Relaxed structures: P-6m2 WN(0001) on Pnma Sr3SiO(010)

15 cells of WN(0001) on 2 of Sr3SiO(010), with [25-70] along [10-1]; the film is strained by −0.1% and −3.7% in the plane and +1.5% along its normal. The learned potential PET-MAD placed the film on the substrate, for up to three pairs of terminations. DFT then relaxed up to 6 Å on each side of the interface, with the rest of the substrate held and the rest of the film rigid, and the same atoms of each slab alone.

The interface (60 N, 20 O, 20 Si, 60 Sr and 60 W atoms), relaxed in r2SCAN+rVV10:
220
Lattice="7.1072 7.1204 0 -7.1072 7.1204 0 0 0 50.4" pbc="T T F"
O -3.48 3.911 7.002
O 3.628 3.911 7.002
Sr -1.616 5.002 7.201
Sr -1.616 12.123 7.201
Sr -5.08 5.37 7.254
Sr 2.027 5.37 7.254
Sr -3.637 9.924 9.042
Sr 3.47 9.924 9.042
Sr -0.094 0.596 9.314
Si -3.275 6.901 9.346
Si 3.832 6.901 9.346
Sr -0.094 7.717 9.314
Si 0.224 3.663 9.378
Si 0.224 10.783 9.378
Sr -1.59 5.107 11.47
Sr -5.116 5.496 11.457
Sr 1.991 5.497 11.457
Sr -1.59 12.227 11.47
O 0.019 0.048 11.786
O 0.019 7.168 11.786
O -3.54 10.628 11.852
O 3.568 10.628 11.852
Sr 1.601 1.992 12.134
Sr -1.988 8.699 12.13
Sr 5.12 8.699 12.13
Sr 1.601 9.113 12.134
Si -0.117 3.535 14.329
Sr -3.509 3.958 14.329
Sr 3.598 3.958 14.329
Sr 0.044 6.723 14.329
Si -3.671 7.145 14.329
Si 3.437 7.145 14.329
Si -0.117 10.656 14.329
Sr 0.044 13.843 14.329
Sr 1.6 1.958 16.553
Sr -1.954 8.722 16.553
Sr 5.154 8.722 16.553
Sr 1.6 9.079 16.553
O 0 0 16.843
O -3.554 3.56 16.843
O 3.554 3.56 16.843
O 0 7.12 16.843
Sr -1.6 5.162 17.133
Sr -5.154 5.519 17.133
Sr 1.954 5.519 17.133
Sr -1.6 12.282 17.133
Sr -0.044 0.398 19.357
Si 0.117 3.585 19.357
Si -3.437 7.096 19.357
Si 3.671 7.096 19.357
Sr -0.044 7.518 19.357
Sr -3.598 10.283 19.357
Sr 3.509 10.283 19.357
Si 0.117 10.705 19.357
Sr -1.6 5.162 21.581
Sr -5.154 5.519 21.581
Sr 1.954 5.519 21.581
Sr -1.6 12.282 21.581
O 0 0 21.872
O -3.554 3.56 21.872
O 3.554 3.56 21.872
O 0 7.12 21.872
Sr 1.6 1.958 22.161
Sr -1.954 8.722 22.161
Sr 5.154 8.722 22.161
Sr 1.6 9.079 22.161
Si -0.117 3.535 24.386
Sr -3.509 3.958 24.386
Sr 3.598 3.958 24.386
Sr 0.044 6.723 24.386
Si -3.671 7.145 24.386
Si 3.437 7.145 24.386
Si -0.117 10.656 24.386
Sr 0.044 13.843 24.386
Sr 1.734 8.957 26.523
Sr -1.854 8.929 26.597
O -6.988 7.221 26.684
O 3.468 3.508 26.814
O -0.064 7.085 26.823
Sr 5.298 8.535 26.827
Sr -1.809 5.26 26.946
O 3.477 10.735 26.85
Sr 1.752 5.283 27.01
Sr 1.675 1.833 27.154
Sr 1.501 12.528 27.227
Sr -2.505 11.721 28.671
Si 3.184 7.35 29.084
Si 0.262 10.356 29.075
Sr 0.036 7.35 29.247
Sr 3.546 10.372 29.246
Si -0.294 3.697 29.292
Si -3.456 7.03 29.38
O -3.769 5.503 30.064
O 3.467 3.67 30.501
Sr 1.858 2.127 31.347
Sr 2.181 5.386 31.484
Sr 5.424 7.978 31.642
Sr -1.696 10.067 31.648
Sr 1.479 12.02 31.59
Sr -1.733 5.416 31.681
N -0.036 1.575 33.483
N -1.48 3.927 33.542
N 1.398 3.935 33.495
N -5.731 6.342 33.538
N -0.043 6.31 33.473
N 5.639 6.322 33.51
N -4.284 8.691 33.549
N 1.369 8.701 33.535
N 4.208 8.706 33.544
N -0.049 11.073 33.5
N 2.796 11.08 33.518
N -2.912 6.323 33.559
N 2.825 6.339 33.569
N -1.475 8.666 33.566
N -2.897 11.072 33.559
W -0.039 4.714 34.733
W 1.371 7.101 34.736
W 7.063 7.099 34.748
W -0.04 9.465 34.748
W 2.786 9.47 34.733
W 1.378 2.348 34.75
W -1.461 2.352 34.762
W -2.895 4.716 34.779
W 2.802 4.721 34.775
W -4.311 7.097 34.765
W -1.464 7.085 34.763
W 4.222 7.099 34.773
W -2.888 9.466 34.788
W -1.467 11.85 34.753
W 1.371 11.844 34.778
N -0.043 1.566 36.2
N -1.46 3.941 36.212
N 1.375 3.939 36.198
N -5.735 6.318 36.215
N -2.888 6.312 36.22
N -0.039 6.306 36.19
N 2.793 6.32 36.221
N 5.643 6.316 36.205
N -4.313 8.689 36.218
N -1.46 8.682 36.222
N 1.373 8.686 36.206
N 4.217 8.693 36.214
N -2.885 11.065 36.223
N -0.051 11.057 36.206
N 2.792 11.054 36.209
W -1.463 2.348 37.65
W 1.373 2.351 37.648
W -0.043 4.725 37.643
W 1.371 7.096 37.645
W 7.061 7.098 37.648
W -0.044 9.47 37.65
W 2.795 9.47 37.645
W -2.888 4.72 37.657
W 2.794 4.722 37.655
W -4.312 7.096 37.655
W -1.46 7.092 37.65
W 4.221 7.098 37.654
W -2.888 9.468 37.661
W -1.463 11.846 37.65
W 1.373 11.841 37.654
N -0.045 1.572 39.092
N -1.466 3.946 39.092
N 1.377 3.946 39.092
N -5.73 6.319 39.092
N -2.888 6.319 39.092
N -0.045 6.319 39.092
N 2.798 6.319 39.092
N 5.641 6.319 39.092
N -4.309 8.692 39.092
N -1.466 8.692 39.092
N 1.377 8.693 39.092
N 4.22 8.693 39.092
N -2.888 11.066 39.092
N -0.045 11.066 39.092
N 2.798 11.066 39.092
W -1.46 2.35 40.558
W 1.383 2.35 40.558
W -2.882 4.724 40.558
W -0.039 4.724 40.558
W 2.804 4.724 40.558
W -4.303 7.097 40.558
W -1.46 7.097 40.558
W 1.383 7.097 40.558
W 4.225 7.097 40.558
W 7.068 7.097 40.558
W -2.882 9.471 40.558
W -0.039 9.471 40.558
W 2.804 9.471 40.558
W -1.46 11.844 40.558
W 1.383 11.844 40.558
N -0.04 1.575 41.96
N -1.462 3.948 41.96
N 1.381 3.948 41.96
N -5.726 6.321 41.96
N -2.883 6.321 41.96
N -0.04 6.321 41.96
N 2.803 6.322 41.96
N 5.646 6.322 41.96
N -4.305 8.695 41.96
N -1.462 8.695 41.96
N 1.381 8.695 41.96
N 4.224 8.695 41.96
N -2.883 11.068 41.96
N -0.04 11.068 41.96
N 2.803 11.068 41.96
W -1.46 2.334 43.397
W 1.382 2.334 43.397
W -2.882 4.708 43.397
W -0.039 4.708 43.397
W 2.804 4.708 43.397
W -4.303 7.081 43.397
W -1.46 7.081 43.397
W 1.382 7.081 43.397
W 4.225 7.081 43.397
W 7.068 7.081 43.397
W -2.882 9.455 43.397
W -0.039 9.455 43.397
W 2.804 9.455 43.397
W -1.46 11.828 43.397
W 1.382 11.828 43.397

The strained slab of P-6m2 WN(0001) alone (60 N and 60 W atoms), relaxed in r2SCAN+rVV10:
120
Lattice="7.1072 7.1204 0 -7.1072 7.1204 0 0 0 23.04" pbc="T T F"
N -0.053 1.58 6.593
N -1.474 3.953 6.593
N 1.368 3.953 6.594
N -5.739 6.327 6.594
N -2.896 6.327 6.593
N -0.053 6.327 6.593
N 2.79 6.327 6.593
N 5.633 6.327 6.593
N -4.317 8.7 6.593
N -1.474 8.7 6.593
N 1.369 8.7 6.593
N 4.211 8.7 6.593
N -2.896 11.074 6.593
N -0.053 11.074 6.594
N 2.79 11.074 6.593
W -1.474 2.339 7.743
W 1.369 2.339 7.743
W -2.896 4.712 7.743
W -0.053 4.712 7.743
W 2.79 4.712 7.743
W -4.317 7.085 7.743
W -1.474 7.085 7.743
W 1.369 7.085 7.743
W 4.212 7.085 7.743
W 7.055 7.085 7.743
W -2.896 9.459 7.743
W -0.053 9.459 7.743
W 2.79 9.459 7.743
W -1.474 11.832 7.743
W 1.369 11.832 7.743
N -0.053 1.55 9.265
N -1.474 3.923 9.265
N 1.369 3.923 9.265
N -5.739 6.296 9.265
N -2.896 6.296 9.265
N -0.053 6.296 9.265
N 2.79 6.296 9.265
N 5.633 6.296 9.265
N -4.317 8.67 9.265
N -1.474 8.67 9.265
N 1.369 8.67 9.265
N 4.211 8.67 9.265
N -2.896 11.043 9.265
N -0.053 11.043 9.265
N 2.79 11.043 9.265
W -1.474 2.34 10.672
W 1.369 2.34 10.672
W -2.896 4.713 10.672
W -0.053 4.713 10.672
W 2.79 4.713 10.672
W -4.317 7.087 10.672
W -1.474 7.086 10.672
W 1.369 7.087 10.672
W 4.212 7.086 10.672
W 7.054 7.087 10.672
W -2.896 9.46 10.672
W -0.053 9.46 10.672
W 2.79 9.46 10.672
W -1.474 11.833 10.672
W 1.369 11.833 10.672
N -0.052 1.564 12.126
N -1.474 3.937 12.126
N 1.369 3.937 12.126
N -5.738 6.311 12.126
N -2.895 6.311 12.126
N -0.052 6.311 12.126
N 2.791 6.311 12.126
N 5.634 6.311 12.126
N -4.317 8.684 12.126
N -1.474 8.684 12.126
N 1.369 8.684 12.126
N 4.212 8.684 12.126
N -2.895 11.058 12.126
N -0.052 11.058 12.126
N 2.791 11.058 12.126
W -1.468 2.342 13.592
W 1.375 2.342 13.592
W -2.889 4.716 13.592
W -0.046 4.716 13.592
W 2.796 4.716 13.592
W -4.311 7.089 13.592
W -1.468 7.089 13.592
W 1.375 7.089 13.592
W 4.218 7.089 13.592
W 7.061 7.089 13.592
W -2.889 9.462 13.592
W -0.046 9.462 13.592
W 2.796 9.462 13.592
W -1.468 11.836 13.592
W 1.375 11.836 13.592
N -0.048 1.566 14.994
N -1.469 3.94 14.994
N 1.374 3.94 14.994
N -5.733 6.313 14.994
N -2.891 6.313 14.994
N -0.048 6.313 14.994
N 2.795 6.313 14.994
N 5.638 6.313 14.994
N -4.312 8.687 14.994
N -1.469 8.687 14.994
N 1.374 8.687 14.994
N 4.217 8.687 14.994
N -2.891 11.06 14.994
N -0.048 11.06 14.994
N 2.795 11.06 14.994
W -1.468 2.326 16.431
W 1.375 2.326 16.431
W -2.889 4.699 16.431
W -0.047 4.699 16.431
W 2.796 4.699 16.431
W -4.311 7.073 16.431
W -1.468 7.073 16.431
W 1.375 7.073 16.431
W 4.218 7.073 16.431
W 7.061 7.073 16.431
W -2.889 9.446 16.431
W -0.047 9.446 16.431
W 2.796 9.446 16.431
W -1.468 11.82 16.431
W 1.375 11.82 16.431

The interface (60 N, 20 O, 20 Si, 60 Sr and 60 W atoms), relaxed in r2SCAN+rVV10:
220
Lattice="7.1072 7.1204 0 -7.1072 7.1204 0 0 0 51.2" pbc="T T F"
O -3.48 3.911 6.697
O 3.628 3.911 6.697
Sr -1.616 5.002 6.897
Sr -5.08 5.37 6.949
Sr 2.027 5.37 6.949
Sr -1.616 12.123 6.897
Sr -3.637 9.924 8.738
Sr 3.47 9.924 8.738
Sr -0.094 0.596 9.009
Si -3.275 6.901 9.041
Si 3.832 6.901 9.041
Sr -0.094 7.717 9.009
Si 0.224 3.663 9.073
Si 0.224 10.783 9.073
Sr -1.59 5.107 11.166
Sr -5.116 5.496 11.153
Sr 1.991 5.497 11.153
Sr -1.59 12.227 11.166
O 0.019 0.048 11.481
O 0.019 7.168 11.481
O -3.54 10.628 11.548
O 3.568 10.628 11.548
Sr 1.601 1.992 11.829
Sr -1.988 8.699 11.825
Sr 5.12 8.699 11.825
Sr 1.601 9.113 11.829
Si -0.117 3.535 14.024
Sr -3.509 3.958 14.024
Sr 3.598 3.958 14.024
Sr 0.044 6.723 14.024
Si -3.671 7.145 14.024
Si 3.437 7.145 14.024
Si -0.117 10.656 14.024
Sr 0.044 13.843 14.024
Sr 1.6 1.958 16.249
Sr -1.954 8.722 16.249
Sr 5.154 8.722 16.249
Sr 1.6 9.079 16.249
O 0 0 16.538
O -3.554 3.56 16.538
O 3.554 3.56 16.538
O 0 7.12 16.538
Sr -1.6 5.162 16.828
Sr -5.154 5.519 16.828
Sr 1.954 5.519 16.828
Sr -1.6 12.282 16.828
Sr -0.044 0.398 19.053
Si 0.117 3.585 19.053
Si -3.437 7.096 19.053
Si 3.671 7.096 19.053
Sr -0.044 7.518 19.053
Sr -3.598 10.283 19.053
Sr 3.509 10.283 19.053
Si 0.117 10.705 19.053
Sr -1.6 5.162 21.277
Sr -5.154 5.519 21.277
Sr 1.954 5.519 21.277
Sr -1.6 12.282 21.277
O 0 0 21.567
O -3.554 3.56 21.567
O 3.554 3.56 21.567
O 0 7.12 21.567
Sr 1.6 1.958 21.857
Sr -1.954 8.722 21.857
Sr 5.154 8.722 21.857
Sr 1.6 9.079 21.857
Si -0.117 3.535 24.081
Sr -3.509 3.958 24.081
Sr 3.598 3.958 24.081
Sr 0.044 6.723 24.081
Si -3.671 7.145 24.081
Si 3.437 7.145 24.081
Si -0.117 10.656 24.081
Sr 0.044 13.843 24.081
Sr 1.763 1.813 26.403
Sr -1.819 8.864 26.391
Sr 1.758 8.903 26.392
Sr 5.285 8.887 26.394
O 3.548 3.572 26.581
O -0.012 7.076 26.64
O 7.095 7.108 26.623
O 3.538 10.69 26.583
Sr -5.32 5.332 26.786
Sr -1.789 5.303 26.832
Sr 1.792 5.319 26.842
Sr -1.788 12.436 26.785
Si -0.009 10.553 28.609
Si -3.587 7.192 28.709
Si 3.566 7.184 28.72
Si -0.016 3.494 28.757
Sr 0.001 0.266 29.144
Sr 0.001 7.316 29.201
Sr -3.429 10.381 29.376
Sr 3.478 10.378 29.352
Sr 0.069 10.825 31.587
Sr -3.679 6.566 31.688
Sr 3.749 6.563 31.697
O -2.668 11.005 31.706
O 2.804 11.006 31.7
Sr 0.026 3.595 31.79
W -2.769 10.746 33.489
W 2.939 10.748 33.485
W 0.094 1.123 34.635
W -5.526 5.836 34.643
W 5.726 5.852 34.637
W 0.099 6.045 34.604
W -1.375 8.424 34.613
W 1.568 8.419 34.622
W 4.334 8.414 34.64
W -1.419 3.574 34.685
W 1.607 3.565 34.673
W -2.792 5.86 34.672
W 2.985 5.861 34.682
W -4.139 8.407 34.651
W 0.091 10.692 34.709
N -1.294 1.947 36.091
N 1.489 1.951 36.093
N 0.099 4.359 36.093
N -4.162 6.717 36.085
N -1.31 6.719 36.087
N 1.504 6.719 36.089
N 4.36 6.719 36.079
N 0.096 9.078 36.107
N 0.098 13.827 36.135
N -2.728 4.364 36.215
N 2.923 4.361 36.212
N -2.743 9.084 36.175
N 2.945 9.084 36.177
N -1.318 11.482 36.218
N 1.515 11.482 36.222
W 0.099 1.19 37.53
W -1.305 3.581 37.523
W 1.502 3.581 37.523
W 0.096 5.937 37.502
W -5.597 5.961 37.528
W -2.724 5.96 37.54
W 2.925 5.957 37.539
W 5.792 5.962 37.525
W -4.158 8.311 37.516
W -1.324 8.301 37.516
W 1.523 8.305 37.517
W 4.357 8.308 37.515
W -2.751 10.685 37.484
W 0.098 10.706 37.546
W 2.948 10.686 37.487
N -1.327 1.979 38.969
N 1.524 1.979 38.968
N -2.733 4.355 38.982
N 0.098 4.354 38.97
N 2.931 4.356 38.982
N -4.166 6.727 38.975
N -1.316 6.725 38.981
N 1.515 6.725 38.979
N 4.364 6.726 38.976
N -2.743 9.09 38.976
N 0.099 9.095 38.967
N 2.941 9.09 38.977
N -1.321 11.479 38.979
N 1.519 11.479 38.979
N 0.099 13.848 38.996
W 0.099 1.211 40.435
W -1.323 3.584 40.435
W 1.52 3.584 40.435
W -5.587 5.958 40.435
W -2.744 5.958 40.435
W 0.099 5.958 40.435
W 2.942 5.958 40.435
W 5.785 5.958 40.435
W -4.165 8.331 40.435
W -1.323 8.331 40.435
W 1.52 8.331 40.435
W 4.363 8.331 40.435
W -2.744 10.704 40.435
W 0.099 10.704 40.435
W 2.942 10.704 40.435
N -1.322 1.981 41.828
N 1.521 1.982 41.828
N -2.743 4.355 41.828
N 0.1 4.355 41.828
N 2.943 4.355 41.828
N -4.165 6.728 41.828
N -1.322 6.728 41.828
N 1.521 6.728 41.828
N 4.364 6.728 41.828
N -2.743 9.102 41.828
N 0.1 9.102 41.828
N 2.943 9.102 41.828
N -1.322 11.475 41.828
N 1.521 11.475 41.828
N 0.1 13.849 41.828
W 0.104 1.185 43.355
W -1.318 3.558 43.355
W 1.525 3.558 43.355
W -5.582 5.932 43.355
W -2.739 5.932 43.355
W 0.104 5.932 43.355
W 2.947 5.932 43.355
W 5.789 5.932 43.355
W -4.161 8.305 43.355
W -1.318 8.305 43.355
W 1.525 8.305 43.355
W 4.368 8.305 43.355
W -2.739 10.678 43.355
W 0.104 10.678 43.355
W 2.947 10.678 43.355
N -1.319 1.949 44.506
N 1.524 1.949 44.506
N -2.741 4.323 44.506
N 0.102 4.323 44.506
N 2.945 4.323 44.506
N -4.162 6.696 44.506
N -1.319 6.696 44.506
N 1.524 6.696 44.506
N 4.367 6.696 44.506
N -2.741 9.07 44.506
N 0.102 9.07 44.506
N 2.945 9.07 44.506
N -1.319 11.443 44.506
N 1.524 11.443 44.506
N 0.102 13.816 44.506

The strained slab of P-6m2 WN(0001) alone (60 N and 60 W atoms), relaxed in r2SCAN+rVV10:
120
Lattice="7.1072 7.1204 0 -7.1072 7.1204 0 0 0 23.04" pbc="T T F"
W 0.125 1.205 6.56
W -1.297 3.578 6.56
W 1.546 3.578 6.56
W -5.561 5.952 6.56
W -2.718 5.952 6.56
W 0.125 5.952 6.56
W 2.967 5.952 6.56
W 5.81 5.952 6.56
W -4.14 8.325 6.56
W -1.297 8.325 6.56
W 1.546 8.325 6.56
W 4.389 8.325 6.56
W -2.718 10.699 6.56
W 0.125 10.699 6.56
W 2.967 10.699 6.56
N -1.297 1.955 8.009
N 1.546 1.955 8.009
N -2.718 4.328 8.009
N 0.125 4.328 8.009
N 2.967 4.328 8.009
N -4.14 6.702 8.009
N -1.297 6.702 8.009
N 1.546 6.702 8.009
N 4.389 6.702 8.009
N -2.718 9.075 8.009
N 0.125 9.075 8.009
N 2.967 9.075 8.009
N -1.297 11.448 8.009
N 1.546 11.448 8.009
N 0.125 13.822 8.009
W 0.125 1.175 9.439
W -1.297 3.549 9.439
W 1.546 3.549 9.439
W -5.561 5.922 9.439
W -2.718 5.922 9.439
W 0.125 5.922 9.439
W 2.967 5.922 9.439
W 5.81 5.922 9.439
W -4.14 8.296 9.439
W -1.297 8.296 9.439
W 1.546 8.296 9.439
W 4.389 8.296 9.439
W -2.718 10.669 9.439
W 0.125 10.669 9.439
W 2.967 10.669 9.439
N -1.297 1.965 10.914
N 1.546 1.965 10.914
N -2.719 4.338 10.914
N 0.124 4.338 10.914
N 2.967 4.338 10.914
N -4.14 6.712 10.914
N -1.297 6.712 10.914
N 1.546 6.712 10.914
N 4.389 6.712 10.914
N -2.719 9.085 10.914
N 0.124 9.085 10.914
N 2.967 9.085 10.914
N -1.297 11.459 10.914
N 1.546 11.459 10.914
N 0.124 13.832 10.914
W 0.124 1.19 12.361
W -1.297 3.563 12.361
W 1.546 3.563 12.361
W -5.561 5.936 12.361
W -2.719 5.936 12.361
W 0.124 5.936 12.361
W 2.967 5.936 12.361
W 5.81 5.936 12.361
W -4.14 8.31 12.361
W -1.297 8.31 12.361
W 1.546 8.31 12.361
W 4.389 8.31 12.361
W -2.719 10.683 12.361
W 0.124 10.683 12.361
W 2.967 10.683 12.361
N -1.296 1.96 13.754
N 1.547 1.96 13.754
N -2.718 4.334 13.754
N 0.125 4.334 13.754
N 2.968 4.334 13.754
N -4.139 6.707 13.754
N -1.296 6.707 13.754
N 1.547 6.707 13.754
N 4.389 6.707 13.754
N -2.718 9.081 13.754
N 0.125 9.081 13.754
N 2.968 9.081 13.754
N -1.296 11.454 13.754
N 1.547 11.454 13.754
N 0.125 13.828 13.754
W 0.129 1.164 15.28
W -1.292 3.537 15.28
W 1.551 3.537 15.28
W -5.557 5.91 15.28
W -2.714 5.91 15.28
W 0.129 5.91 15.28
W 2.972 5.91 15.28
W 5.815 5.911 15.28
W -4.135 8.284 15.28
W -1.292 8.284 15.28
W 1.551 8.284 15.28
W 4.393 8.284 15.28
W -2.714 10.657 15.28
W 0.129 10.657 15.28
W 2.972 10.657 15.28
N -1.294 1.928 16.432
N 1.549 1.928 16.432
N -2.715 4.302 16.432
N 0.128 4.302 16.432
N 2.971 4.302 16.432
N -4.136 6.675 16.432
N -1.294 6.675 16.432
N 1.549 6.675 16.432
N 4.392 6.675 16.432
N -2.715 9.048 16.432
N 0.128 9.048 16.432
N 2.971 9.048 16.432
N -1.294 11.422 16.432
N 1.549 11.422 16.432
N 0.128 13.795 16.432
